Relaxed point defects in Pd3Sc5 (P4/mmm)

Each is one defect in a periodic cell, named by the atoms that it adds and removes. Nearby atoms may have rearranged, and its site needn't be the most stable one. Unless it was free, the lattice is the bulk crystal's, which may come from another functional.

One interstitial H atom (HPd24Sc40, net moment 20.2 μB), relaxed in r2SCAN with the lattice free:
65
Lattice="-6.6822 -6.6834 0 -6.6822 6.6834 0 6.6822 0 -14.0226" pbc="T T T"
Pd -3.303 -3.346 -14.002
Pd -0.033 3.337 -14.002
Sc -5.009 -1.679 -12.452
Sc 1.673 -1.671 -12.457
Sc -5.009 1.662 -12.457
Sc 1.673 1.671 -12.452
Sc -1.661 -5.022 -12.449
Sc -1.661 -1.67 -12.449
Sc -1.675 1.662 -12.449
Sc -1.675 5.013 -12.449
Sc -3.335 -3.346 -10.233
Sc 0.009 -3.346 -10.234
Sc -6.678 -0.007 -10.23
Sc -3.34 -0.007 -10.23
Sc 0.004 -0.002 -10.23
Sc 3.342 -0.002 -10.23
Sc -3.346 3.337 -10.234
Sc -0.001 3.337 -10.233
Pd -1.662 -5.012 -8.637
Pd -5.009 -1.683 -8.634
Pd -1.662 -1.68 -8.637
Pd 1.673 -1.667 -8.639
Pd -5.009 1.659 -8.639
Pd -1.674 1.672 -8.637
Pd 1.673 1.675 -8.634
Pd -1.674 5.003 -8.637
Sc -3.334 -3.346 -7.034
Sc -6.684 -0.012 -7.041
Sc -3.335 -0.012 -7.041
Sc -0.002 0.004 -7.041
Sc 3.348 0.004 -7.041
Sc -6.672 3.337 -7.036
Sc -3.346 3.337 -7.036
Sc -0.002 3.337 -7.034
Pd -5.009 1.627 -5.475
Pd -5.009 5.048 -5.475
Pd -5.009 -5.014 -5.439
Pd -8.36 -1.679 -5.435
Pd -5.009 -1.679 -5.439
Pd -1.659 -1.679 -5.435
Pd -8.341 1.67 -5.435
Pd -1.677 1.67 -5.435
Sc -6.682 -3.346 -3.839
Sc -3.337 -3.346 -3.839
Sc -10.022 -0.002 -3.842
Sc -6.679 -0.006 -3.842
Sc -3.339 -0.006 -3.842
Sc 0.003 -0.002 -3.842
Sc -6.67 3.337 -3.846
Sc -3.348 3.337 -3.846
H -5.009 3.337 -2.731
Sc -5.009 -5.019 -1.615
Sc -8.348 -1.677 -1.611
Sc -5.009 -1.673 -1.615
Sc -1.67 -1.677 -1.611
Sc -8.352 1.669 -1.611
Sc -5.009 1.678 -1.609
Sc -1.666 1.669 -1.611
Sc -5.009 4.997 -1.609
Pd -6.675 -3.346 -0.021
Pd -3.343 -3.346 -0.021
Pd -10.024 -0.013 -0.027
Pd -6.677 0.005 -0.027
Pd -3.342 0.005 -0.027
Pd -6.677 6.67 -0.027
